Relaxed point defects in CdMgCu3In3Si4S16 (P-4)

Each is one defect in a periodic cell, named by the atoms that it adds and removes. Nearby atoms may have rearranged, and its site needn't be the most stable one. Unless it was free, the lattice is the bulk crystal's, which may come from another functional.

Cd in place of one S atom (Cd5Cu12In12Mg4S63Si16, charge +1, atomic moments summing to 0.6 μB), loosely relaxed in r2SCAN:
112
Lattice="11.3301 0 0 0 11.3301 0 0 0 19.4958" pbc="T T T"
Mg 2.842 8.501 0.012
Mg 8.5 8.504 -0.002
S 6.987 1.528 1.44
S 10.03 4.08 1.395
S 6.994 7.231 1.434
S 1.356 1.55 1.455
S 4.351 4.08 1.464
S 1.344 7.214 1.453
S 10.024 9.743 1.465
S 4.328 9.753 1.505
Si 0.005 2.825 2.484
Si 5.763 2.888 2.5
Si 0.015 8.466 2.531
Si 5.672 8.464 2.542
S 7.185 4.134 3.463
S 9.974 1.618 3.603
S 1.363 4.083 3.576
S 9.978 7.247 3.632
S 7.071 9.698 3.606
S 4.351 7.248 3.682
S 1.372 9.678 3.662
S 4.467 1.732 3.805
Cu 2.551 2.479 4.614
Cu 8.49 2.873 4.866
Cu 2.85 8.456 4.946
Cu 8.525 8.482 4.937
In 11.278 11.284 4.891
In 5.729 5.555 4.963
In 11.311 5.648 4.972
In 5.748 11.245 4.967
S 7.311 1.399 6.22
S 1.525 1.391 6.254
S 9.696 4.275 6.273
S 1.683 6.922 6.251
S 7.297 7.055 6.25
S 4.024 9.991 6.258
S 9.711 9.954 6.277
Cd 4.379 3.577 6.521
Si 2.815 0.047 7.313
Si 8.515 0.034 7.346
Si 8.49 5.685 7.335
Si 2.768 5.538 7.472
S 4.178 1.402 8.35
S 9.875 1.255 8.435
S 7.104 4.457 8.435
S 4.173 6.831 8.445
S 9.859 6.893 8.438
S 7.113 10.167 8.414
S 1.495 10.193 8.471
S 1.328 4.426 8.585
Cu 5.646 0.086 9.687
In 2.835 8.494 9.745
In 8.483 8.529 9.731
Cu 11.299 0.031 9.754
In 8.485 2.841 9.768
Cu 5.659 5.68 9.753
Cu 11.227 5.701 9.83
In 2.75 2.874 9.917
S 6.878 7.156 11.045
S 4.452 9.918 10.998
S 10.099 9.892 11.048
S 1.182 1.422 11.134
S 6.86 1.474 11.054
S 4.453 4.233 11.091
S 10.065 4.204 11.118
S 1.206 7.148 11.065
Si 5.666 8.548 12.12
Si 11.316 8.524 12.15
Si 5.667 2.847 12.175
Si 11.293 2.826 12.199
S 4.283 1.633 13.242
S 1.355 4.047 13.245
S 7.044 4.063 13.244
S 4.282 7.338 13.202
S 9.939 7.306 13.228
S 1.364 9.734 13.231
S 7.043 9.747 13.215
S 9.919 1.611 13.269
In 5.664 0.012 14.545
In 5.653 5.707 14.51
In 11.319 5.692 14.538
In 11.322 0.001 14.561
Cu 2.826 2.845 14.566
Cu 8.48 2.846 14.585
Cu 2.823 8.519 14.55
Cu 8.48 8.518 14.551
S 4.065 4.33 15.835
S 1.603 1.368 15.867
S 7.258 1.368 15.879
S 9.724 4.318 15.861
S 1.604 7.043 15.852
S 7.26 7.041 15.851
S 4.06 9.975 15.855
S 9.715 9.967 15.867
Si 2.838 5.681 16.939
Si 8.485 5.675 16.946
Si 2.833 0.004 16.952
Si 8.489 -0.001 16.959
S 4.098 1.329 18.031
S 9.755 1.323 18.039
S 1.592 4.338 18.02
S 7.231 4.341 18.029
S 4.09 7.008 18.031
S 9.745 7.007 18.024
S 1.586 9.998 18.039
S 7.234 9.995 18.039
Cd 0.012 5.683 19.443
Mg 2.845 2.833 19.481
Mg 8.479 2.82 19.477
Cd 5.653 5.668 19.476
Cd 0.002 11.318 19.478
Cd 5.634 11.292 19.483

Cd in place of one S atom (Cd5Cu12In12Mg4S63Si16, charge -1, atomic moments summing to 0.6 μB), loosely relaxed in r2SCAN:
112
Lattice="11.3301 0 0 0 11.3301 0 0 0 19.4958" pbc="T T T"
Cd 5.673 5.681 -0.001
Mg 2.858 8.496 0.024
Mg 8.525 8.51 0.015
Cd 0.021 11.323 0.018
S 7.063 1.468 1.354
S 4.411 4.022 1.408
S 10.116 4.059 1.406
S 7.023 7.241 1.423
S 1.409 1.542 1.457
S 1.358 7.218 1.454
S 4.357 9.731 1.484
S 10.042 9.741 1.474
Si 5.832 2.809 2.44
Si 0.083 2.816 2.53
Si 5.682 8.439 2.564
Si 0.029 8.461 2.555
S 7.247 4.083 3.332
S 4.49 1.587 3.609
S 10.04 1.6 3.614
S 4.398 7.168 3.64
S 10.001 7.229 3.636
S 7.077 9.689 3.611
S 1.419 4.054 3.654
S 1.397 9.668 3.656
Cu 2.724 2.454 4.622
Cu 8.502 2.868 4.819
Cu 2.866 8.339 4.892
Cu 8.535 8.463 4.939
In 0.026 11.293 4.945
In 5.682 5.313 4.971
In 0.01 5.651 5.047
In 5.733 11.237 4.985
S 7.342 1.389 6.181
S 7.248 7.02 6.168
S 4.04 9.863 6.178
S 1.658 1.36 6.256
S 9.643 4.297 6.261
S 1.627 7.01 6.289
S 9.734 9.959 6.266
Cd 4.307 3.699 6.743
Si 8.53 0.039 7.331
Si 8.427 5.72 7.315
Si 2.928 11.285 7.302
Si 2.634 5.512 7.531
S 4.345 1.181 8.276
S 9.874 1.262 8.445
S 9.783 6.934 8.442
S 7.13 10.162 8.399
S 7.069 4.497 8.47
S 4.074 6.823 8.534
S 1.513 10.187 8.465
S 1.045 4.576 8.589
Cu 5.687 0.018 9.73
In 2.779 2.987 9.665
In 8.459 8.554 9.748
Cu 0.002 0.059 9.762
In 8.47 2.87 9.762
Cu 5.619 5.699 9.823
In 2.822 8.516 9.788
Cu 11.087 5.806 9.919
S 1.18 1.501 11.106
S 6.845 1.509 11.073
S 1.156 7.179 11.114
S 6.868 7.183 11.084
S 4.445 9.946 11.08
S 10.09 9.923 11.062
S 9.983 4.228 11.197
S 4.444 4.319 11.24
Si 11.276 2.832 12.176
Si 5.654 2.899 12.189
Si 5.659 8.568 12.158
Si 11.291 8.559 12.178
S 4.288 1.649 13.267
S 9.904 1.63 13.297
S 7.078 4.04 13.306
S 1.336 4.055 13.254
S 9.923 7.342 13.279
S 4.285 7.353 13.25
S 1.359 9.759 13.255
S 7.046 9.755 13.266
In 5.666 0.045 14.55
In 11.322 0.04 14.547
In 5.663 5.688 14.487
In 11.319 5.699 14.522
Cu 8.494 2.842 14.641
Cu 2.81 2.855 14.561
Cu 2.805 8.531 14.563
Cu 8.465 8.53 14.607
S 4.061 4.335 15.835
S 1.604 1.375 15.886
S 7.266 1.367 15.927
S 9.745 4.333 15.889
S 1.602 7.043 15.867
S 7.25 7.029 15.879
S 4.061 9.982 15.856
S 9.74 9.981 15.88
Si 2.845 5.683 16.943
Si 2.837 0.004 16.955
Si 8.499 5.682 16.964
Si 8.512 11.326 16.981
S 4.116 1.324 18.018
S 9.792 1.32 18.045
S 1.602 4.341 18.026
S 4.1 7.007 18.035
S 9.765 7.017 18.034
S 7.26 9.971 18.031
S 7.263 4.345 18.055
S 1.599 10 18.056
Mg 2.866 2.826 19.467
Mg 8.541 2.835 19.492
Cd 0.033 5.695 19.454
Cd 5.641 11.264 19.467

Cd in place of one Si atom (Cd5Cu12In12Mg4S64Si15, charge -2), loosely relaxed in r2SCAN:
112
Lattice="11.3301 0 0 0 11.3301 0 0 0 19.4958" pbc="T T T"
Cd 0.093 0.016 0.006
Cd 5.64 0.014 0.009
Cd 5.688 5.65 0.011
Cd 11.234 5.65 0.005
Mg 2.811 8.518 0.003
Mg 8.517 8.476 0.002
S 1.651 1.3 1.339
S 9.677 4.366 1.34
S 6.981 1.597 1.412
S 4.345 4.068 1.413
S 1.302 7.255 1.414
S 10.025 9.739 1.413
S 6.995 7.235 1.468
S 4.334 9.759 1.469
Cd -0.001 2.834 2.472
Si 5.663 2.832 2.535
Si -0.001 8.498 2.547
Si 5.665 8.497 2.549
S 4.299 7.272 3.647
S 7.03 9.722 3.647
S 9.69 1.357 3.704
S 4.313 1.636 3.681
S 7.015 4.026 3.681
S 1.64 4.308 3.707
S 10 7.281 3.688
S 1.33 9.714 3.687
In 11.216 0.016 4.938
In 0.11 5.647 4.943
In 5.676 0.018 4.958
Cu 8.474 2.755 4.991
Cu 2.846 2.896 4.988
In 5.654 5.646 4.957
Cu 2.816 8.483 4.953
Cu 8.512 8.51 4.952
S 1.614 1.369 6.231
S 9.712 4.292 6.231
S 7.28 7.039 6.266
S 4.047 9.957 6.265
S 7.216 1.358 6.385
S 4.108 4.309 6.381
S 1.629 7.098 6.378
S 9.699 9.897 6.376
Si 2.817 0.012 7.317
Si 8.51 5.652 7.315
Si 2.856 5.699 7.387
Si 8.471 11.296 7.385
S 4.195 1.207 8.446
S 7.134 4.459 8.446
S 9.87 6.863 8.444
S 1.457 10.131 8.446
S 9.859 1.194 8.463
S 1.468 4.469 8.464
S 4.234 6.9 8.498
S 7.097 10.094 8.499
In 2.832 2.833 9.725
In 8.497 2.832 9.724
In 2.824 8.515 9.736
In 8.506 8.477 9.738
Cu 0.006 0.005 9.759
Cu 5.639 0.003 9.769
Cu 5.691 5.662 9.769
Cu 11.322 5.661 9.758
S 1.223 1.463 11.069
S 6.88 1.462 11.059
S 4.447 4.205 11.06
S 10.105 4.202 11.068
S 1.213 7.129 11.06
S 6.898 7.116 11.087
S 4.43 9.878 11.086
S 10.115 9.867 11.061
Si 5.663 2.833 12.141
Si 11.329 2.833 12.146
Si -0.001 8.497 12.148
Si 5.664 8.498 12.138
S 4.292 1.63 13.242
S 9.956 1.616 13.232
S 7.035 4.036 13.241
S 1.372 4.05 13.232
S 4.285 7.273 13.209
S 9.957 7.287 13.24
S 1.371 9.708 13.239
S 7.044 9.722 13.208
In 5.679 0.005 14.531
In 0.002 5.667 14.55
In 5.649 5.66 14.531
Cu 2.833 8.475 14.538
Cu 8.496 8.52 14.538
In 11.326 11.328 14.548
Cu 2.825 2.84 14.557
Cu 8.503 2.825 14.557
S 1.621 1.344 15.841
S 9.706 4.321 15.84
S 7.247 7.053 15.803
S 4.081 9.943 15.803
S 7.284 1.349 15.853
S 4.044 4.316 15.852
S 1.612 7.024 15.854
S 9.716 9.971 15.854
Si 8.467 5.699 16.919
Si 2.859 11.296 16.92
Si 2.829 5.67 16.981
Si 8.5 11.325 16.98
S 4.166 1.308 17.909
S 7.161 4.358 17.91
S 9.741 7.046 17.933
S 1.586 9.95 17.934
S 4.095 6.999 18.049
S 7.233 9.997 18.049
S 9.744 1.309 18.062
S 1.584 4.357 18.062
Mg 2.854 2.741 19.441
Mg 8.474 2.925 19.442

Cd in place of one Si atom (Cd5Cu12In12Mg4S64Si15, charge -1, atomic moments summing to 0.8 μB), loosely relaxed in r2SCAN:
112
Lattice="11.3301 0 0 0 11.3301 0 0 0 19.4958" pbc="T T T"
Mg 2.812 8.514 0
Mg 8.516 8.48 -0.001
S 1.633 1.303 1.364
S 6.983 1.593 1.419
S 4.346 4.07 1.422
S 9.694 4.362 1.364
S 1.304 7.244 1.423
S 10.024 9.748 1.421
S 6.995 7.227 1.467
S 4.332 9.767 1.467
Cd -0.001 2.834 2.479
Si 5.665 2.831 2.522
Si 5.664 8.497 2.53
Si 11.329 8.497 2.535
S 4.291 7.281 3.635
S 7.038 9.714 3.634
S 9.696 1.358 3.743
S 4.328 1.625 3.686
S 7.003 4.034 3.689
S 9.99 7.285 3.678
S 1.338 9.709 3.677
S 1.632 4.303 3.751
In 5.658 5.692 4.944
In 5.672 11.301 4.946
Cu 8.468 2.756 4.997
Cu 2.863 2.896 4.995
In 0.089 5.696 4.96
Cu 2.815 8.484 4.952
Cu 8.513 8.51 4.952
In 11.237 11.299 4.955
S 1.6 1.36 6.24
S 9.722 4.303 6.24
S 7.241 1.333 6.343
S 4.084 4.331 6.337
S 7.28 7.045 6.268
S 4.047 9.951 6.268
S 1.611 7.119 6.381
S 9.715 9.878 6.379
Si 2.826 0.009 7.329
Si 8.5 5.657 7.33
Si 2.831 5.713 7.388
Si 8.496 11.282 7.391
S 4.2 1.224 8.431
S 7.127 4.442 8.433
S 9.866 6.862 8.445
S 1.462 10.134 8.445
S 9.862 1.205 8.453
S 1.466 4.46 8.453
S 4.228 6.89 8.488
S 7.1 10.104 8.491
Cu 0.005 0.008 9.754
Cu 5.635 0.013 9.761
In 2.831 2.834 9.75
In 8.497 2.832 9.75
Cu 5.691 5.653 9.762
Cu 11.323 5.656 9.754
In 2.825 8.512 9.752
In 8.504 8.482 9.754
S 1.222 1.459 11.068
S 6.877 1.459 11.06
S 4.45 4.207 11.061
S 10.106 4.207 11.068
S 1.212 7.125 11.054
S 6.891 7.116 11.075
S 4.437 9.88 11.073
S 10.116 9.871 11.055
Si 5.664 2.833 12.149
Si 11.329 2.833 12.149
Si -0.001 8.498 12.145
Si 5.663 8.498 12.14
S 4.29 1.626 13.24
S 9.956 1.616 13.232
S 7.038 4.039 13.24
S 1.372 4.05 13.231
S 4.282 7.276 13.207
S 9.955 7.288 13.232
S 1.373 9.708 13.232
S 7.046 9.72 13.206
In 5.68 0.003 14.532
In 0 5.669 14.548
In 5.648 5.662 14.532
Cu 2.832 8.477 14.539
Cu 8.497 8.519 14.538
In -0.001 11.327 14.547
Cu 2.825 2.839 14.557
Cu 8.502 2.826 14.558
S 1.62 1.346 15.844
S 9.708 4.319 15.843
S 7.248 7.052 15.807
S 4.08 9.944 15.808
S 7.284 1.351 15.854
S 4.044 4.314 15.854
S 1.61 7.024 15.854
S 9.719 9.971 15.852
Si 8.471 5.699 16.919
Si 2.856 11.297 16.92
Si 2.828 5.67 16.976
Si 8.502 11.325 16.976
S 4.155 1.312 17.923
S 7.172 4.354 17.922
S 9.743 7.046 17.941
S 1.585 9.95 17.943
S 4.092 7.003 18.046
S 7.236 9.993 18.045
S 9.746 1.312 18.063
S 1.583 4.353 18.063
Mg 2.844 2.74 19.445
Mg 8.484 2.924 19.444
Cd 0.092 0.015 19.484
Cd 5.645 0.008 19.484
Cd 11.235 5.649 19.482
Cd 5.682 5.655 19.485

Cd in place of one In atom (Cd5Cu12In11Mg4S64Si16, charge -1), loosely relaxed in r2SCAN:
112
Lattice="11.3301 0 0 0 11.3301 0 0 0 19.4958" pbc="T T T"
Mg 2.833 2.831 0.001
Mg 8.499 2.832 -0.001
Cd 5.663 5.666 0.002
Mg 2.833 8.496 0.002
Mg 8.498 8.497 -0.001
Cd 0.003 11.326 0.002
S 1.322 7.236 1.446
S 4.343 9.757 1.446
S 1.327 1.578 1.454
S 6.994 1.573 1.45
S 4.34 4.082 1.454
S 10.003 4.089 1.452
S 6.997 7.242 1.452
S 10 9.751 1.453
Si 0 2.834 2.547
Si 5.667 2.826 2.547
Si 5.669 8.5 2.54
Si 11.327 8.491 2.541
S 4.31 1.6 3.64
S 9.977 1.597 3.634
S 1.356 4.06 3.642
S 7.02 4.064 3.634
S 4.308 7.262 3.613
S 9.976 7.262 3.639
S 1.357 9.731 3.614
S 7.019 9.73 3.639
Cu 2.836 2.832 4.932
Cu 8.496 2.829 4.918
Cu 2.833 8.497 4.895
Cu 8.497 8.496 4.924
In 0.017 0 4.983
In 0.009 5.666 5
In 5.649 5.662 4.98
In 5.656 11.326 5.002
S 1.628 7.07 6.238
S 4.036 9.92 6.239
S 1.635 1.365 6.258
S 7.302 1.374 6.257
S 4.033 4.297 6.258
S 9.692 4.286 6.254
S 7.281 7.044 6.256
S 9.713 9.947 6.256
Si 2.872 0 7.36
Si 2.794 5.661 7.358
Si 8.486 5.663 7.352
Si 8.509 11.327 7.354
S 4.254 1.201 8.375
S 9.882 1.211 8.439
S 7.115 4.45 8.44
S 1.416 4.455 8.373
S 4.198 6.872 8.433
S 9.866 6.878 8.429
S 1.469 10.12 8.437
S 7.13 10.112 8.433
Cu 5.656 0.004 9.732
Cd 2.835 2.828 9.743
Cu 0.011 5.649 9.72
In 2.832 8.493 9.741
In 8.499 8.494 9.743
Cu 0.004 0.01 9.763
In 8.499 2.83 9.754
Cu 5.653 5.647 9.752
S 1.206 1.409 11.115
S 6.876 1.466 11.061
S 10.12 4.197 11.061
S 4.459 4.25 11.116
S 1.212 7.11 11.054
S 6.881 7.128 11.057
S 4.45 9.878 11.056
S 10.113 9.862 11.06
Si 0.002 2.789 12.128
Si 5.664 2.871 12.13
Si -0.001 8.483 12.137
Si 5.667 8.506 12.136
S 4.3 1.635 13.236
S 1.367 4.025 13.234
S 4.29 7.3 13.237
S 9.949 7.279 13.237
S 1.377 9.69 13.236
S 7.047 9.709 13.238
S 9.923 1.627 13.254
S 7.074 4.035 13.253
In 5.665 0.014 14.508
In 11.329 0.007 14.488
In 0.002 5.646 14.508
In 5.669 5.655 14.489
Cu 2.833 2.831 14.556
Cu 8.499 2.831 14.591
Cu 2.834 8.496 14.569
Cu 8.5 8.495 14.563
S 1.6 1.353 15.853
S 7.262 1.355 15.879
S 4.065 4.309 15.854
S 9.735 4.306 15.88
S 1.598 7.017 15.859
S 7.263 7.017 15.855
S 4.068 9.975 15.859
S 9.734 9.975 15.854
Si 2.836 5.665 16.945
Si 8.496 5.668 16.95
Si 2.829 11.328 16.944
Si 8.503 11.326 16.95
S 4.082 1.327 18.038
S 9.756 1.322 18.046
S 1.584 4.335 18.039
S 7.242 4.341 18.046
S 4.088 6.993 18.042
S 9.752 6.996 18.04
S 1.578 10 18.042
S 7.246 9.998 18.039
Cd 5.668 0.002 19.484
Cd 11.328 5.66 19.485

Si in place of one S atom (Cd4Cu12In12Mg4S63Si17, charge -2), loosely relaxed in r2SCAN:
112
Lattice="11.3301 0 0 0 11.3301 0 0 0 19.4958" pbc="T T T"
Mg 2.832 2.809 0.02
Cd 5.655 5.653 0.044
Mg 2.836 8.476 0.001
Cd 5.654 11.3 0.026
S 1.29 1.561 1.435
S 6.999 1.551 1.431
S 9.975 4.076 1.429
S 1.32 7.211 1.424
S 9.988 9.733 1.418
S 4.34 4.053 1.459
S 7 7.234 1.452
S 4.337 9.712 1.453
Si 11.291 2.817 2.533
Si 11.317 8.472 2.507
Si 5.692 2.812 2.556
Si 5.656 8.458 2.576
S 4.311 1.523 3.558
S 9.946 1.587 3.639
S 1.338 3.997 3.634
S 7.053 4.064 3.585
S 9.967 7.24 3.591
S 1.348 9.726 3.553
S 7.01 9.731 3.634
S 4.364 7.212 3.673
Cu 2.799 8.447 4.846
Cu 2.839 2.716 4.905
Cu 8.467 2.847 4.93
Cu 8.532 8.512 4.877
In 11.328 11.294 4.947
In 0.027 5.655 4.974
In 5.621 11.303 5.006
In 5.672 5.542 5.191
S 7.371 7.075 6.242
S 1.442 7.227 6.244
S 3.979 9.884 6.206
S 1.607 1.301 6.259
S 7.259 1.375 6.27
Si 3.867 4.184 6.275
S 9.713 4.295 6.27
S 9.691 9.96 6.252
Si 2.658 5.805 7.33
Si 8.489 0.009 7.359
Si 8.548 5.72 7.359
Si 2.781 11.229 7.368
S 4.116 7.009 8.446
S 1.366 10.046 8.449
S 7.138 10.073 8.432
S 9.864 1.202 8.456
S 7.171 4.54 8.488
S 9.918 6.901 8.491
S 4.147 0.92 8.588
S 1.419 4.574 8.561
In 3.732 3.368 8.692
In 8.549 2.88 9.747
Cu 5.604 5.771 9.731
Cu 0.036 0.047 9.823
In 8.529 8.503 9.776
In 2.802 8.554 9.828
Cu 5.76 11.214 9.837
Cu 11.278 5.672 9.874
S 6.894 1.487 11.026
S 1.266 1.571 10.951
S 4.429 4.21 10.995
S 6.875 7.152 11.079
S 10.116 9.891 11.103
S 10.061 4.226 11.167
S 1.212 7.135 11.15
S 4.442 9.899 11.182
Si 0.05 2.77 12.071
Si 5.647 2.859 12.076
Si 5.669 8.502 12.196
Si 11.32 8.51 12.194
S 4.283 1.647 13.203
S 9.946 1.64 13.247
S 1.377 4.025 13.236
S 7.026 4.026 13.238
S 4.292 7.277 13.278
S 9.941 7.299 13.288
S 1.371 9.71 13.291
S 7.053 9.706 13.29
In 5.648 0.038 14.498
In 11.318 0.04 14.499
Cu 2.832 2.834 14.548
In 0.003 5.619 14.494
In 5.666 5.637 14.532
Cu 8.488 2.825 14.561
Cu 2.825 8.481 14.596
Cu 8.501 8.502 14.614
S 1.61 1.36 15.869
S 7.255 1.362 15.872
S 4.068 4.283 15.877
S 9.711 4.301 15.868
S 1.591 6.992 15.873
S 7.252 7.015 15.879
S 4.07 9.98 15.857
S 9.741 9.987 15.88
Si 2.833 5.644 16.956
Si 8.489 5.657 16.958
Si 2.829 11.323 16.951
Si 8.487 11.328 16.952
S 9.743 1.326 18.039
S 1.583 4.311 18.046
S 7.224 4.341 18.049
S 4.09 6.97 18.047
S 9.749 6.985 18.042
S 1.581 9.983 18.037
S 7.227 9.996 18.032
S 4.084 1.305 18.059
Mg 8.473 2.821 19.486
Cd 11.32 5.634 19.481
Mg 8.472 8.484 19.482
Cd 11.319 11.309 19.474

Si in place of one S atom (Cd4Cu12In12Mg4S63Si17, charge -1, atomic moments summing to 0.4 μB), loosely relaxed in r2SCAN:
112
Lattice="11.3301 0 0 0 11.3301 0 0 0 19.4958" pbc="T T T"
Mg 2.845 2.826 0.009
Mg 8.523 2.847 0
Cd 5.67 5.663 0.018
Mg 2.853 8.491 0
Cd 0.001 11.321 0.003
Cd 5.667 11.328 0.007
S 1.337 1.556 1.448
S 7.034 1.559 1.409
S 4.358 4.068 1.442
S 1.356 7.213 1.439
S 7.018 7.237 1.436
S 4.36 9.738 1.438
S 10.026 9.724 1.446
S 10.037 4.084 1.454
Si 0.019 2.815 2.55
Si 5.72 2.822 2.518
Si 0.026 8.462 2.532
Si 5.68 8.476 2.544
S 4.335 1.517 3.507
S 7.071 4.082 3.541
S 9.976 1.592 3.631
S 10.013 7.227 3.628
S 4.36 7.259 3.639
S 1.374 9.696 3.625
S 7.045 9.725 3.618
S 1.394 3.992 3.672
Cu 2.87 2.661 4.887
Cu 8.479 2.86 4.889
Cu 2.85 8.444 4.919
Cu 8.532 8.474 4.879
In 5.658 11.317 4.941
In 11.307 11.272 4.943
In 0.058 5.638 5.001
In 5.617 5.556 5.092
S 1.578 1.313 6.235
S 7.271 1.39 6.23
S 7.329 7.055 6.218
S 4.039 9.939 6.25
Si 4.02 4.03 6.277
S 9.71 4.286 6.264
S 1.615 7.058 6.288
S 9.679 9.942 6.264
Si 8.474 0.014 7.327
Si 8.502 5.698 7.322
Si 2.806 11.297 7.336
Si 2.844 5.634 7.381
S 9.849 1.224 8.426
S 7.12 4.491 8.436
S 7.1 10.135 8.431
S 4.155 1.185 8.459
S 1.377 4.532 8.541
S 4.18 6.932 8.481
S 9.867 6.898 8.455
S 1.438 10.104 8.457
Cu 11.309 0.019 9.741
In 2.787 2.877 9.69
In 8.482 2.86 9.724
Cu 5.642 5.699 9.742
In 8.481 8.515 9.73
Cu 5.641 -0.001 9.753
Cu 11.258 5.709 9.828
In 2.821 8.509 9.785
S 1.199 1.48 11.049
S 6.869 1.475 11.045
S 4.437 4.21 11.042
S 10.054 4.22 11.108
S 1.196 7.144 11.111
S 6.874 7.148 11.068
S 4.432 9.904 11.105
S 10.091 9.894 11.064
Si 5.647 2.844 12.13
Si 11.311 2.841 12.138
Si 5.662 8.522 12.156
Si 11.309 8.528 12.159
S 4.276 1.634 13.234
S 9.945 1.626 13.243
S 1.363 4.049 13.231
S 7.027 4.049 13.23
S 4.286 7.306 13.247
S 1.361 9.735 13.248
S 7.043 9.728 13.249
S 9.936 7.315 13.256
In 5.662 0.025 14.53
In 11.325 0.022 14.545
In 5.664 5.677 14.525
In 11.327 5.68 14.519
Cu 2.822 2.845 14.558
Cu 8.488 2.844 14.557
Cu 2.822 8.517 14.564
Cu 8.484 8.518 14.58
S 9.725 4.314 15.849
S 1.604 1.373 15.873
S 7.27 1.373 15.869
S 4.065 4.309 15.851
S 1.605 7.027 15.861
S 7.263 7.031 15.869
S 4.062 9.984 15.856
S 9.731 9.979 15.87
Si 2.838 5.665 16.95
Si 2.837 0.008 16.958
Si 8.499 0.008 16.958
Si 8.5 5.669 16.951
S 4.099 1.331 18.037
S 9.768 1.329 18.038
S 1.589 4.33 18.034
S 7.252 4.343 18.042
S 4.1 6.986 18.032
S 9.766 6.992 18.031
S 1.589 10.003 18.043
S 7.243 10.007 18.032
Cd 0.011 5.658 19.485
Mg 8.501 8.498 19.484

Si in place of one Cu atom (Cd4Cu11In12Mg4S64Si17, charge +3), relaxed in r2SCAN:
112
Lattice="11.3301 0 0 0 11.3301 0 0 0 19.4958" pbc="T T T"
Cd 5.665 0 0.013
Mg 8.487 2.839 0.004
Mg 2.843 8.492 0.003
S 1.34 1.569 1.457
S 7 1.56 1.48
S 4.346 4.093 1.474
S 9.998 4.107 1.453
S 1.331 7.225 1.452
S 6.984 7.238 1.473
S 4.331 9.77 1.479
S 9.991 9.763 1.454
Si 0.004 2.84 2.502
Si 5.675 2.829 2.54
Si 5.655 8.501 2.541
Si 11.325 8.492 2.5
S 9.952 1.616 3.6
S 1.369 4.06 3.616
S 9.965 7.269 3.618
S 1.378 9.714 3.6
S 4.311 1.625 3.691
S 7.039 4.047 3.658
S 4.292 7.283 3.658
S 7.019 9.707 3.691
In 0 0.001 4.825
Cu 8.525 2.835 4.929
Cu 2.812 2.858 4.935
In 0.003 5.663 4.9
In 5.666 5.665 4.92
Cu 2.806 8.495 4.928
Cu 8.52 8.474 4.933
In 5.665 0.001 4.964
S 1.531 1.432 6.266
S 7.382 1.356 6.307
S 4.032 4.307 6.274
S 9.757 4.256 6.275
S 7.299 7.024 6.273
S 1.573 7.077 6.275
S 9.801 9.897 6.265
S 3.949 9.974 6.306
Si 2.81 0.12 7.284
Si 8.521 5.632 7.307
Si 2.809 5.7 7.306
Si 8.522 11.21 7.283
S 4.222 1.215 8.424
S 7.113 4.441 8.413
S 1.434 4.478 8.426
S 4.218 6.891 8.41
S 9.898 6.853 8.425
S 7.112 10.116 8.426
S 9.933 1.147 8.538
S 1.401 10.183 8.539
In 2.951 2.953 9.602
In 8.385 8.379 9.604
Si 0.002 0.001 9.742
Cu 5.667 0.001 9.741
Cu 5.667 5.669 9.74
Cu 0.002 5.667 9.75
In 8.382 2.944 9.889
In 2.954 8.386 9.891
S 1.145 1.397 10.953
S 10.189 9.936 10.954
S 6.855 1.435 11.071
S 4.439 4.223 11.086
S 10.115 4.219 11.072
S 1.219 7.113 11.073
S 6.894 7.112 11.088
S 4.479 9.898 11.073
Si 5.631 2.811 12.185
Si 11.212 2.805 12.207
Si 0.122 8.527 12.207
Si 5.702 8.522 12.188
S 9.898 1.53 13.23
S 4.256 1.574 13.219
S 1.362 3.943 13.183
S 7.022 4.031 13.224
S 4.31 7.301 13.224
S 9.972 7.389 13.183
S 1.436 9.802 13.23
S 7.08 9.759 13.22
In 0.002 5.666 14.513
Cu 2.836 2.804 14.561
Cu 8.475 2.813 14.557
In 5.666 5.666 14.573
Cu 2.857 8.519 14.556
Cu 8.5 8.527 14.562
In 5.664 11.329 14.59
In 0.002 0.002 14.665
S 4.05 4.289 15.836
S 9.715 4.315 15.798
S 1.619 7.019 15.798
S 7.283 7.043 15.836
S 1.614 1.379 15.896
S 7.268 1.365 15.877
S 4.064 9.962 15.879
S 9.72 9.954 15.896
Si 2.827 5.654 16.943
Si 8.506 5.678 16.945
Si 8.493 0.005 16.991
Si 2.841 11.326 16.99
S 4.103 1.333 18.042
S 9.761 1.342 18.039
S 1.563 4.33 18.011
S 7.247 4.346 18.014
S 4.085 6.987 18.013
S 9.77 7.001 18.013
S 1.571 9.99 18.037
S 7.229 9.999 18.041
Cd 0.002 0.001 19.493
Mg 2.836 2.845 19.492
Cd 0.001 5.664 19.476
Cd 5.664 5.666 19.485
Mg 8.494 8.486 19.492
